Relaxed structures from a DFT study of one Ar atom in amorphous ZrO2

They can include metastable forms, forms that only their symmetry keeps from distorting, and reference structures, such as a clean host or a free molecule. Many lattices were held, and may come from another functional. Learned potentials proposed many of the starting structures, and made any amorphous part.

A cell of the film with one added Ar (1 Ar, 72 O and 36 Zr atoms), relaxed in r2SCAN+rVV10:
109
Lattice="10.8604 0.1515 -0.11 0.1508 10.7587 0.045 -0.1126 0.0447 11.4632" pbc="T T T"
O 10.184 8.691 0.018
O 5.006 6.328 0.145
Zr 8.178 9.177 0.182
O 2.06 2.619 0.304
O 0.187 0.428 0.355
O 10.114 2.951 0.405
Zr 10.441 4.964 0.504
Zr 7.039 5.733 0.586
Zr 3.512 7.468 0.897
O 6.371 3.739 1.136
O 6.759 10.234 1.168
O 7.855 7.567 1.324
Zr 4.823 10.546 1.341
O 1.825 8.906 1.376
Zr 0.878 1.745 1.726
O 10.697 6.699 1.747
O 9.1 10.206 1.731
O 8.687 4.936 1.885
O 2.799 6.02 1.99
Zr 10.678 8.833 2.101
O 2.88 0.543 2.212
O 0.443 4.019 2.414
O 4.337 8.61 2.521
O 6.342 5.974 2.632
O 5.516 1.149 2.747
Zr 7.614 0.489 2.869
O 10.106 1.853 2.889
O 0.632 10.417 3.06
O 7.681 2.526 3.206
Zr 6.155 3.942 3.204
Zr 1.28 5.818 3.205
Zr 8.444 6.591 3.181
O 4.222 3.506 3.466
Zr 9.448 3.654 3.452
Zr 2.445 9.543 3.47
O 9.454 8.317 3.628
O 1.326 7.838 3.675
Zr 3.778 1.641 3.771
O 1.698 2.227 3.974
O 6.993 9.646 3.987
O 10.138 5.724 4.226
O 7.817 4.847 4.321
Zr 5.544 8.267 4.37
O 8.914 0.221 4.521
O 4.362 10.15 4.462
Zr 0.016 0.759 4.808
O 7.379 7.332 4.873
O 1.705 5.167 5.112
O 1.96 10.57 5.115
O 10.149 3.004 5.245
Zr 8.643 9.17 5.328
O 4.946 6.389 5.399
O 6.045 3.644 5.514
O 3.657 1.778 5.823
Zr 1.847 3.192 5.815
Zr 6.848 5.524 6.013
Ar 2.702 8.287 5.967
Zr 10.699 5.984 6.194
O 5.509 8.797 6.33
O 9.813 7.777 6.351
Zr 4.487 10.555 6.486
O 5.956 0.988 6.684
O 0.822 1.617 6.669
O 3.407 4.032 6.749
O 10.558 10.165 6.698
O 8.9 4.894 6.916
Zr 3.548 5.982 6.923
Zr 5.092 2.875 7.107
O 7.886 9.574 7.207
O 0.686 4.182 7.329
O 1.558 6.555 7.285
Zr 9.938 3.093 7.423
O 7.454 6.828 7.52
O 5.594 4.891 7.741
O 8.827 1.458 7.763
O 3.015 10.318 7.815
Zr 0.897 0.147 8.073
Zr 9.709 8.841 8.23
O 4.495 7.217 8.329
Zr 6.326 8.264 8.344
Zr 7.221 0.58 8.416
O 10.014 6.774 8.744
O 5.5 10.163 8.66
O 3.354 2.026 8.755
O 6.095 2.294 8.825
O 0.859 8.602 8.918
O 2.937 5.284 9.029
Zr 8.297 5.541 9.047
O 0.422 2.09 9.113
O 9.117 3.687 9.258
Zr 1.229 6.506 9.293
O 10.296 10.578 9.413
O 7.936 9.299 9.562
Zr 3.78 0.194 9.657
Zr 4.92 5.605 9.696
O 6.676 6.988 9.944
O 1.859 0.09 10
Zr 2.312 3.338 9.989
O 6.717 4.579 10.226
Zr 9.749 1.747 10.318
O 7.725 1.235 10.483
O 4.296 3.782 10.506
O 0.791 4.888 10.508
O 2.095 7.496 10.807
Zr 6.047 2.707 10.867
Zr 0.963 9.408 10.922
O 8.809 5.886 10.991
O 4.692 1.198 11.243
O 4.064 9.435 11.271

A cell of the film with one added Ar (1 Ar, 72 O and 36 Zr atoms), relaxed in r2SCAN+rVV10:
109
Lattice="10.8604 0.1515 -0.11 0.1508 10.7587 0.045 -0.1126 0.0447 11.4632" pbc="T T T"
O 10.164 8.696 0.032
Zr 8.134 9.097 0.162
O 2.067 2.728 0.287
O 4.877 6.301 0.268
O 0.175 0.474 0.449
O 10.227 3.089 0.395
Zr 10.672 5.102 0.537
Zr 7.104 5.709 0.644
Zr 3.293 7.425 0.88
O 6.406 3.711 1.154
O 6.721 10.139 1.152
O 1.912 5.99 1.334
O 7.845 7.552 1.379
O 1.724 8.9 1.419
Zr 4.794 10.462 1.374
O 9.061 10.218 1.704
Zr 0.946 1.842 1.755
O 8.742 4.919 1.915
O 10.427 6.795 1.968
Zr 10.612 8.909 2.129
O 2.855 0.536 2.223
O 0.464 4.019 2.494
O 4.262 8.583 2.52
O 5.549 1.086 2.736
O 6.441 5.91 2.664
Zr 7.583 0.457 2.869
O 10.188 1.853 2.902
O 7.748 2.486 3.216
Zr 6.281 3.886 3.248
Ar 3.819 5.909 3.237
Zr 8.486 6.607 3.217
Zr 1.127 5.874 3.256
O 0.628 10.336 3.269
O 4.334 3.415 3.4
Zr 9.499 3.642 3.458
Zr 2.46 9.519 3.566
O 9.454 8.392 3.7
Zr 3.807 1.619 3.757
O 1.506 7.779 3.807
O 1.729 2.155 3.995
O 6.997 9.682 4.074
O 10.157 5.761 4.293
O 7.884 4.832 4.379
O 4.37 10.165 4.418
O 8.921 0.302 4.513
Zr 5.566 8.321 4.481
Zr 0.039 0.746 4.894
O 7.392 7.359 4.942
O 1.643 5.124 5.091
O 10.254 3.033 5.26
Zr 8.691 9.26 5.38
O 2.089 10.407 5.354
O 6.052 3.671 5.541
O 5.025 6.464 5.525
O 3.614 1.844 5.802
Zr 1.845 3.226 5.827
Zr 6.917 5.531 6.086
Zr 10.764 6.056 6.24
O 9.801 7.818 6.385
O 5.305 8.851 6.409
Zr 4.197 10.569 6.447
O 0.865 1.623 6.714
O 3.407 4.122 6.727
O 10.469 10.239 6.662
O 5.754 0.941 6.778
O 8.937 4.936 6.951
Zr 3.632 6.084 6.982
Zr 5.047 2.902 7.129
O 1.71 6.795 7.153
O 7.793 9.587 7.217
Zr 9.946 3.116 7.442
O 0.718 4.277 7.388
O 8.698 1.56 7.561
O 7.457 6.838 7.646
O 5.588 4.924 7.782
O 2.971 10.19 7.941
Zr 0.871 0.136 8.106
Zr 9.662 8.856 8.25
Zr 7.18 0.644 8.385
Zr 6.315 8.312 8.427
O 4.525 7.263 8.451
O 3.325 2.026 8.731
O 10.078 6.791 8.701
O 6.083 2.355 8.83
O 0.784 8.701 8.906
O 5.568 10.171 8.919
O 2.961 5.346 9.018
O 0.377 2.121 9.12
Zr 8.359 5.55 9.12
Zr 1.282 6.598 9.2
O 9.085 3.673 9.264
O 10.238 10.67 9.413
O 8.004 9.264 9.562
Zr 3.756 0.202 9.718
Zr 4.937 5.655 9.785
Zr 2.288 3.396 9.937
O 1.802 0.172 10.033
O 6.666 7.083 10.126
O 6.732 4.629 10.27
Zr 9.745 1.821 10.398
O 0.785 4.952 10.368
O 7.726 1.31 10.472
O 4.285 3.799 10.485
O 2.106 7.657 10.669
Zr 6.013 2.714 10.877
Zr 0.915 9.486 10.948
O 8.92 5.897 11.033
O 4.684 1.185 11.292
O 3.914 9.436 11.321

A cell of the film (72 O and 36 Zr atoms), relaxed in r2SCAN+rVV10:
108
Lattice="10.8604 0.1515 -0.11 0.1508 10.7587 0.045 -0.1126 0.0447 11.4632" pbc="T T T"
O 10.158 8.821 0.196
O 2.049 2.884 0.31
Zr 8.145 9.267 0.298
O 0.19 0.559 0.426
O 10.078 3.06 0.395
Zr 10.335 5.083 0.46
Zr 6.922 5.765 0.53
Zr 3.556 7.543 0.768
O 6.106 3.829 1.196
O 6.705 10.445 1.162
O 7.722 7.587 1.286
Zr 4.701 10.613 1.382
O 1.773 8.986 1.583
Zr 0.937 1.926 1.688
O 8.582 4.921 1.789
O 10.573 6.736 1.852
O 9.065 10.301 1.893
O 2.758 0.762 2.145
O 2.847 6.306 2.169
Zr 10.626 8.919 2.321
O 0.415 4.033 2.397
O 4.347 8.707 2.455
O 6.188 6.116 2.67
O 5.367 1.073 2.926
Zr 7.442 0.438 2.959
O 10.225 1.784 2.974
O 7.625 2.493 3.036
Zr 8.519 6.563 3.111
Zr 1.282 5.767 3.228
Zr 6.085 3.97 3.251
Zr 9.403 3.567 3.409
O 4.185 3.575 3.605
O 9.243 8.362 3.644
Zr 2.513 9.095 3.608
Zr 3.61 1.685 3.809
O 6.702 9.464 3.833
O 0.771 10.201 3.783
O 1.069 7.686 3.897
Zr 5.486 7.712 4.078
O 7.826 4.801 4.194
O 1.672 2.313 4.253
O 10.17 5.625 4.272
O 3.656 10.443 4.662
O 8.824 10.872 4.726
O 7.414 7.145 4.8
Zr 10.6 0.936 4.9
O 3.552 7.812 4.911
O 1.89 5.22 5.148
O 9.675 2.818 5.299
O 5.219 6.011 5.293
Zr 8.09 9.036 5.375
O 6.245 3.498 5.513
O 3.765 1.895 5.94
Zr 2.104 3.292 6.049
Zr 7.057 5.39 6.022
O 5.864 8.808 6.147
Zr 10.759 6.185 6.184
O 9.795 7.987 6.165
Zr 3.451 6.355 6.393
Zr 4.664 10.471 6.435
O 6.09 0.956 6.67
O 0.794 1.763 6.659
O 10.918 10.352 6.732
O 3.696 4.331 6.905
O 9.034 4.99 6.864
Zr 5.25 2.884 7.084
O 1.598 6.893 7.172
O 0.739 4.31 7.304
Zr 9.947 3.18 7.401
O 7.549 6.923 7.416
O 8.069 9.632 7.392
O 3.084 10.393 7.68
O 6.262 4.649 7.891
O 8.78 1.595 7.952
O 4.597 7.065 7.993
Zr 10.008 8.986 7.956
Zr 1.125 0.421 8.227
Zr 6.377 8.246 8.314
Zr 7.224 0.534 8.546
O 10.102 6.875 8.517
O 5.433 10.076 8.533
O 2.92 2.022 8.642
O 5.672 1.89 8.964
Zr 8.247 5.58 8.988
O 0.963 8.741 9.026
O 0.407 2.258 9.177
O 9.136 3.801 9.233
O 2.852 5.434 9.212
Zr 1.247 6.653 9.272
Zr 4.923 5.514 9.446
O 10.34 10.69 9.463
Zr 3.902 0.387 9.579
O 6.598 6.882 9.808
O 7.61 9.456 9.789
Zr 2.191 3.51 9.945
O 2.003 0.114 10.115
O 4.294 3.72 10.224
Zr 9.694 1.857 10.304
O 6.758 4.512 10.335
O 7.678 1.434 10.522
O 0.649 5.038 10.463
O 8.752 6.045 10.919
Zr 5.98 2.723 10.95
O 1.917 7.574 10.966
Zr 0.898 9.534 11.027
O 4.533 1.291 11.324
O 4.131 9.437 11.27
O 4.794 6.321 11.427

A cell of the film (72 O and 36 Zr atoms), relaxed in r2SCAN+rVV10:
108
Lattice="10.8604 0.1515 -0.11 0.1508 10.7587 0.045 -0.1126 0.0447 11.4632" pbc="T T T"
O 4.994 6.322 0.102
O 10.192 8.724 0.068
Zr 8.185 9.207 0.188
O 2.046 2.675 0.28
O 0.182 0.455 0.418
O 10.12 2.998 0.403
Zr 10.448 5.011 0.498
Zr 7.033 5.738 0.577
Zr 3.511 7.451 0.89
O 6.351 3.747 1.147
O 6.74 10.225 1.198
O 7.858 7.582 1.316
Zr 4.798 10.53 1.392
O 1.79 8.887 1.456
Zr 0.9 1.807 1.735
O 10.707 6.727 1.81
O 9.101 10.224 1.764
O 8.706 4.95 1.886
O 2.764 5.992 1.944
Zr 10.669 8.852 2.143
O 2.844 0.572 2.229
O 0.461 4.018 2.425
O 4.332 8.556 2.531
O 6.355 5.976 2.623
O 5.524 1.21 2.745
Zr 7.609 0.507 2.885
O 10.157 1.844 2.92
O 7.709 2.543 3.191
Zr 6.166 3.957 3.206
Zr 1.31 5.81 3.231
Zr 8.449 6.595 3.185
O 0.637 10.338 3.26
O 4.197 3.579 3.415
Zr 9.475 3.643 3.465
Zr 2.459 9.492 3.561
Zr 3.784 1.72 3.72
O 9.455 8.32 3.662
O 1.463 7.774 3.849
O 1.69 2.184 4.038
O 6.982 9.688 4.028
O 7.829 4.854 4.322
O 10.159 5.719 4.256
Zr 5.532 8.273 4.388
O 4.359 10.17 4.356
O 8.919 0.269 4.541
Zr 0.044 0.738 4.904
O 7.356 7.35 4.874
O 1.754 5.175 5.142
O 10.153 2.975 5.276
Zr 8.629 9.22 5.341
O 2.094 10.409 5.348
O 4.912 6.422 5.37
O 6.038 3.623 5.49
O 3.636 1.847 5.778
Zr 1.884 3.22 5.858
Zr 6.875 5.515 6.029
Zr 10.718 6.07 6.199
O 9.787 7.833 6.35
O 5.295 8.834 6.339
Zr 4.18 10.55 6.372
O 0.873 1.637 6.716
O 10.519 10.239 6.709
O 5.753 0.892 6.787
O 3.468 4.105 6.757
Zr 3.449 6.084 6.818
O 8.911 4.916 6.903
Zr 5.101 2.859 7.108
O 1.609 6.835 7.155
O 7.806 9.598 7.197
Zr 9.947 3.121 7.441
O 0.706 4.279 7.359
O 7.482 6.879 7.488
O 8.769 1.522 7.777
O 5.823 4.817 7.785
O 3.004 10.177 7.919
Zr 0.91 0.139 8.118
Zr 9.69 8.853 8.242
O 4.513 7.161 8.253
Zr 6.284 8.271 8.311
Zr 7.171 0.573 8.419
O 3.293 2.006 8.713
O 10.046 6.766 8.677
O 6.053 2.263 8.859
O 2.91 5.332 8.958
Zr 8.258 5.551 9.024
O 0.819 8.644 8.966
O 5.595 10.096 8.968
O 0.412 2.126 9.131
Zr 1.249 6.563 9.248
O 9.107 3.71 9.26
O 10.298 10.627 9.436
Zr 4.931 5.582 9.632
O 8.031 9.222 9.561
Zr 3.79 0.217 9.689
Zr 2.263 3.368 9.948
O 6.647 6.96 9.887
O 1.849 0.128 10.041
Zr 9.724 1.773 10.333
O 6.727 4.566 10.269
O 4.272 3.778 10.435
O 7.712 1.223 10.51
O 0.792 4.951 10.489
O 2.061 7.513 10.818
Zr 6.017 2.704 10.888
O 8.814 5.916 10.97
Zr 0.972 9.443 10.977
O 4.656 1.209 11.304
O 3.972 9.46 11.339

A cell of the film with one added Ar (1 Ar, 72 O and 36 Zr atoms), relaxed in r2SCAN+rVV10:
109
Lattice="10.9329 -0.1221 0.1613 -0.1143 11.279 0.0718 0.1602 0.0705 10.8612" pbc="T T T"
Zr 4.097 4.734 0.121
O 5.119 10.099 0.217
O 1.687 11.123 0.179
O 4.441 2.711 0.413
Zr 10.305 4.634 0.408
O 6.137 7.673 0.406
O 10.164 1.348 0.738
O 3.666 6.708 0.685
O 2.835 8.956 0.731
Zr 9.539 7.811 0.93
O 1.652 2.402 1.08
Ar 7.966 3.108 1.058
O 0.994 5.565 1.112
Zr 8.861 10.964 1.117
O 5.86 5.165 1.248
O 8.645 5.788 1.161
O 0.501 8.306 1.226
O 7.219 0.562 1.54
Zr 4.599 8.374 1.699
O 4.707 0.73 1.916
O 8.435 9.126 1.977
Zr 1.478 9.94 2.002
O 3.425 4.472 2.071
Zr 3.415 2.269 2.235
O 10.329 3.753 2.387
Zr 0.288 1.925 2.596
O 10.423 11.039 2.668
O 2.085 0.553 2.907
O 6.023 9.306 2.863
Zr 1.536 5.026 2.99
O 9.497 7.092 3.133
Zr 6.117 0.021 3.242
O 3.131 9.298 3.201
Zr 5.223 5.081 3.312
O 4.549 7.041 3.251
O 6.969 3.937 3.422
Zr 8.653 5.096 3.43
O 1.561 7.051 3.385
O 1.827 3.062 3.618
O 4.522 3.006 3.831
O 7.103 6.455 3.758
Zr 7.702 8.416 3.844
O 0.728 9.477 3.965
O 8.109 10.714 4.185
O 4.518 0.086 4.459
O 10.818 5.247 4.452
O 3.014 5.317 4.525
O 6.791 1.295 4.665
Zr 3.111 7.499 4.666
Zr 2.602 10.859 4.741
O 10.799 1.359 4.805
Zr 10.801 7.377 4.765
Zr 10.098 10.597 4.76
O 8.696 3.943 5.17
O 9.323 8.712 5.163
Zr 6.715 3.142 5.433
O 5.419 4.797 5.393
O 6.573 9.184 5.432
Zr 3.309 3.491 5.468
O 2.589 1.374 5.916
O 1.378 7.533 6.024
O 3.27 9.254 5.976
O 4.451 7.058 6.243
O 0.818 10.696 6.167
Zr 7.32 11.187 6.229
O 1.263 3.571 6.274
Zr 10.348 4.447 6.267
O 4.882 2.564 6.548
O 9.543 6.376 6.452
Zr 0.517 1.469 6.729
O 9.338 11.195 6.733
Zr 5.326 8.766 6.899
O 7.486 1.774 7.001
O 5.361 10.978 7.012
O 7.066 4.338 7.278
O 3.5 4.637 7.322
Zr 1.554 9.104 7.348
Zr 5.394 5.556 7.368
Zr 4.082 0.998 7.467
O 9.959 2.79 7.486
O 0.247 5.472 7.85
O 7.516 9.718 7.914
O 6.342 7.273 8.035
O 10.479 8.626 8.118
O 2.578 10.755 8.102
Zr 1.776 4.259 8.331
O 2.077 2.189 8.434
Zr 8.084 3.064 8.405
Zr 9.699 6.712 8.465
Zr 9.36 10.244 8.738
O 10.824 0.517 8.798
O 4.783 9.125 8.849
O 2.145 8.423 9.172
O 4.448 0.746 9.454
O 8.731 4.97 9.458
O 5.647 5.125 9.5
O 7.043 2.158 9.757
O 2.635 5.365 9.796
Zr 6.601 9.102 9.758
O 0.38 3.577 9.852
O 8.409 7.7 9.905
Zr 3.377 10.185 9.914
Zr 1.016 1.558 10.185
O 7.82 10.742 10.192
O 10.816 6.607 10.309
Zr 7.162 5.983 10.624
O 10.042 9.744 10.719
Zr 1.989 7.231 10.828
Zr 5.85 1.06 10.935

A cell of the film with one added Ar (1 Ar, 72 O and 36 Zr atoms), relaxed in r2SCAN+rVV10:
109
Lattice="10.9329 -0.1221 0.1613 -0.1143 11.279 0.0718 0.1602 0.0705 10.8612" pbc="T T T"
Zr 5.764 1.078 0.127
Zr 4.071 4.743 0.135
O 1.716 11.129 0.186
O 5.144 10.091 0.266
O 4.418 2.722 0.412
Zr 10.342 4.625 0.424
O 6.141 7.643 0.447
O 10.175 1.365 0.709
O 3.664 6.712 0.707
O 2.844 8.963 0.743
Zr 9.528 7.806 0.957
O 1.679 2.393 1.077
O 1.045 5.588 1.098
Zr 8.868 10.989 1.102
O 8.619 5.636 1.208
O 0.493 8.322 1.23
O 5.842 5.127 1.272
O 7.189 0.491 1.554
Zr 4.596 8.367 1.719
O 4.746 0.769 1.935
O 8.416 9.144 1.979
Zr 1.479 9.94 2.012
O 3.413 4.469 2.093
Zr 3.43 2.277 2.25
O 10.454 3.813 2.344
Zr 0.345 1.899 2.584
O 10.448 11.015 2.659
O 2.105 0.553 2.902
O 6.004 9.3 2.909
Zr 1.5 5.022 2.987
Ar 8.678 2.01 3.1
O 9.487 7.102 3.112
O 3.117 9.286 3.216
Zr 6.094 -0.001 3.292
Zr 5.195 5.069 3.328
O 4.539 7.035 3.28
O 6.932 3.946 3.425
Zr 8.607 5.122 3.43
O 1.533 7.043 3.406
O 1.825 3.056 3.626
O 7.101 6.469 3.777
O 4.51 3.006 3.868
Zr 7.698 8.434 3.857
O 0.736 9.488 3.996
O 8.09 10.709 4.224
O 4.481 0.074 4.456
O 10.776 5.241 4.47
O 2.992 5.309 4.54
Zr 3.095 7.489 4.685
O 6.714 1.264 4.8
O 10.876 1.308 4.837
Zr 10.791 7.362 4.79
Zr 10.096 10.59 4.779
Zr 2.567 10.849 4.765
O 8.645 3.955 5.21
O 9.321 8.705 5.17
O 5.436 4.81 5.419
Zr 6.679 3.147 5.51
Zr 3.271 3.485 5.484
O 6.574 9.168 5.47
O 2.582 1.367 5.932
O 1.355 7.532 6.044
O 3.251 9.25 5.994
O 0.812 10.682 6.215
O 1.227 3.567 6.287
Zr 10.302 4.449 6.296
O 4.414 7.049 6.278
Zr 7.297 11.154 6.292
O 9.523 6.383 6.476
O 4.853 2.583 6.58
Zr 0.519 1.47 6.74
O 9.329 11.199 6.744
Zr 5.324 8.734 6.935
O 5.329 10.93 7.023
O 7.398 1.698 7.212
O 7.043 4.282 7.349
O 3.477 4.641 7.314
Zr 5.386 5.544 7.394
Zr 1.56 9.104 7.374
Zr 4.092 0.989 7.487
O 9.928 2.786 7.513
O 0.227 5.477 7.871
O 6.359 7.238 8.01
O 7.521 9.69 7.956
O 10.478 8.623 8.149
O 2.605 10.766 8.145
Zr 1.769 4.272 8.336
O 2.107 2.198 8.443
Zr 8.095 3.041 8.514
Zr 9.678 6.714 8.495
Zr 9.37 10.253 8.743
O 10.845 0.512 8.806
O 4.813 9.091 8.9
O 2.169 8.441 9.186
O 4.578 0.749 9.453
O 8.737 4.98 9.473
O 5.625 5.133 9.523
O 2.64 5.398 9.778
Zr 6.615 9.114 9.826
O 0.408 3.572 9.855
Zr 3.429 10.205 9.947
O 8.397 7.674 9.964
Zr 1.044 1.557 10.177
O 7.277 2.411 10.178
O 7.825 10.812 10.175
O 10.801 6.619 10.344
Zr 7.159 5.926 10.666
O 10.021 9.733 10.729
Zr 1.994 7.254 10.832

A cell of the film with one added Ar (1 Ar, 72 O and 36 Zr atoms), relaxed in r2SCAN+rVV10:
109
Lattice="10.9329 -0.1221 0.1613 -0.1143 11.279 0.0718 0.1602 0.0705 10.8612" pbc="T T T"
O 4.321 2.73 0.309
O 5.045 10.157 0.268
Zr 10.318 4.742 0.421
O 6.094 7.677 0.488
O 3.601 6.761 0.623
O 2.799 9.033 0.628
Zr 8.879 -0.041 0.889
O 1.548 2.457 0.921
Zr 9.475 7.917 0.876
O 10.031 1.648 0.953
O 1.005 5.677 1.117
O 8.602 5.699 1.146
O 0.462 8.385 1.12
O 5.782 5.129 1.23
O 7.218 0.8 1.659
Zr 4.511 8.455 1.696
O 8.282 9.24 1.781
Zr 1.418 10.043 1.844
O 4.726 0.841 1.942
O 3.382 4.512 2.037
Zr 3.331 2.323 2.139
O 10.258 3.89 2.363
Zr 0.227 2.022 2.518
O 10.382 11.078 2.503
O 2.044 0.613 2.838
O 5.908 9.466 2.918
Zr 1.515 5.101 2.988
O 9.424 7.208 3.038
O 3.086 9.442 3.075
Zr 6.15 0.172 3.316
O 6.978 3.872 3.306
Zr 5.208 5.104 3.263
Zr 8.626 5.102 3.297
O 4.477 7.093 3.273
O 1.566 7.089 3.448
O 1.785 3.119 3.53
O 7.035 6.437 3.538
Zr 7.655 8.41 3.651
O 0.603 9.44 3.737
O 4.506 3.017 3.777
O 8.011 10.606 4.04
O 10.769 5.34 4.426
O 3.026 5.285 4.532
Zr 10.138 10.645 4.55
Zr 2.666 10.801 4.589
O 4.561 0.239 4.671
O 10.731 1.396 4.682
Zr 3.081 7.415 4.784
Zr 10.743 7.451 4.753
O 6.98 1.157 5.04
O 8.715 3.928 5.023
O 9.244 8.831 5.129
Zr 6.823 3.156 5.325
O 5.555 4.797 5.35
O 6.629 8.748 5.447
Zr 3.319 3.444 5.455
O 0.903 10.761 5.808
O 2.627 1.432 5.899
O 3.324 9.215 5.876
O 1.256 7.726 6.027
Zr 7.492 10.528 6.104
O 1.224 3.639 6.186
Zr 10.261 4.469 6.209
O 9.453 6.419 6.385
O 4.305 6.851 6.41
O 5.005 2.555 6.483
Zr 0.565 1.448 6.588
O 9.358 11.195 6.634
O 5.59 10.614 6.893
Zr 5.323 8.456 6.974
Zr 4.375 0.768 7.085
O 9.903 2.69 7.287
O 7.251 3.955 7.324
O 3.511 4.466 7.334
Zr 5.549 5.262 7.388
Zr 1.427 9.364 7.362
O 0.123 5.489 7.799
Ar 7.24 1.231 7.875
O 6.487 6.982 7.881
O 2.865 10.765 7.916
O 7.687 9.536 8.004
O 10.424 8.657 8.116
Zr 1.703 4.294 8.233
O 0.416 11.291 8.262
O 1.722 2.283 8.446
Zr 9.608 6.825 8.393
Zr 9.426 10.453 8.758
O 4.876 8.978 8.916
Zr 8.728 3.077 8.988
O 2.141 8.562 9.09
O 4.756 0.739 9.215
O 9.635 1.115 9.529
O 5.574 5.111 9.511
O 8.711 5.073 9.497
O 2.477 5.368 9.76
Zr 3.462 10.301 9.824
O 10.817 3.468 9.862
Zr 6.634 9.16 9.894
O 8.336 7.687 9.978
Zr 0.72 1.526 10.061
O 7.285 2.579 10.248
O 7.555 10.911 10.244
O 10.77 6.689 10.27
Zr 7.096 5.959 10.65
Zr 1.939 7.339 10.727
O 9.969 9.87 10.67
Zr 4.137 4.851 10.937
O 1.829 11.278 10.87
Zr 5.899 1.223 10.951

A cell of the film (72 O and 36 Zr atoms), relaxed in r2SCAN+rVV10:
108
Lattice="10.9329 -0.1221 0.1613 -0.1143 11.279 0.0718 0.1602 0.0705 10.8612" pbc="T T T"
Zr 5.774 1.108 0.113
Zr 4.075 4.74 0.107
O 1.733 11.158 0.173
O 5.146 10.113 0.275
O 4.352 2.71 0.363
Zr 10.253 4.59 0.378
O 6.111 7.645 0.414
O 10.132 1.365 0.672
O 3.615 6.695 0.724
O 2.84 8.965 0.729
Zr 9.519 7.795 0.934
O 1.592 2.423 1.086
O 0.913 5.541 1.138
O 8.592 5.696 1.14
Zr 8.843 11.011 1.113
O 5.85 5.119 1.22
O 0.486 8.329 1.207
O 7.267 0.681 1.599
Zr 4.593 8.376 1.714
O 4.759 0.799 1.911
O 8.401 9.132 1.949
Zr 1.482 9.954 1.991
O 3.428 4.46 2.067
Zr 3.383 2.267 2.219
O 10.064 3.649 2.283
Zr 0.224 1.955 2.572
O 10.403 11.076 2.65
O 2.088 0.558 2.899
O 6.007 9.331 2.89
Zr 1.609 5.067 2.993
O 9.484 7.075 3.082
O 3.129 9.303 3.204
Zr 6.149 0.055 3.254
Zr 8.642 5.017 3.349
Zr 5.257 5.063 3.294
O 4.551 7.032 3.26
O 6.974 3.862 3.37
O 1.574 7.073 3.388
O 1.765 3.089 3.591
O 7.09 6.421 3.683
O 4.484 3.004 3.825
Zr 7.685 8.391 3.822
O 0.71 9.489 3.933
O 8.093 10.699 4.186
O 4.526 0.107 4.438
O 10.809 5.209 4.387
O 3.032 5.323 4.539
O 6.812 1.279 4.746
Zr 10.789 7.358 4.733
Zr 3.126 7.507 4.685
Zr 10.09 10.594 4.743
Zr 2.615 10.86 4.731
O 10.784 1.357 4.799
O 9.322 8.697 5.121
O 8.689 3.922 5.156
O 5.475 4.787 5.377
Zr 6.747 3.135 5.463
Zr 3.308 3.476 5.472
O 6.609 9.128 5.468
O 2.599 1.378 5.908
O 1.364 7.556 6.008
O 3.281 9.255 5.982
Zr 10.34 4.443 6.24
O 0.835 10.698 6.158
O 1.259 3.567 6.265
O 4.447 7.043 6.262
Zr 7.32 11.143 6.259
O 9.558 6.374 6.423
O 4.89 2.569 6.546
Zr 0.522 1.471 6.702
O 9.339 11.173 6.721
Zr 5.357 8.726 6.935
O 5.352 10.923 6.994
O 7.426 1.689 7.18
O 7.091 4.287 7.31
O 3.501 4.633 7.308
Zr 5.413 5.527 7.359
Zr 1.567 9.114 7.352
Zr 4.12 0.983 7.465
O 9.95 2.791 7.467
O 0.242 5.477 7.83
O 6.383 7.216 8.005
O 7.522 9.7 7.962
O 10.484 8.633 8.121
O 2.619 10.765 8.125
Zr 1.774 4.265 8.318
O 2.107 2.196 8.437
Zr 8.115 3.037 8.476
Zr 9.696 6.718 8.454
O 10.844 0.518 8.77
Zr 9.372 10.255 8.751
O 4.824 9.095 8.897
O 2.159 8.433 9.179
O 4.61 0.741 9.425
O 8.754 4.98 9.45
O 5.608 5.122 9.48
O 0.371 3.568 9.807
O 2.601 5.378 9.797
Zr 6.617 9.142 9.832
O 8.397 7.694 9.929
Zr 3.432 10.209 9.936
O 7.243 2.454 10.129
Zr 1.018 1.567 10.164
O 7.795 10.855 10.193
O 10.795 6.608 10.305
Zr 7.146 5.951 10.601
O 10.011 9.755 10.71
Zr 1.957 7.232 10.825
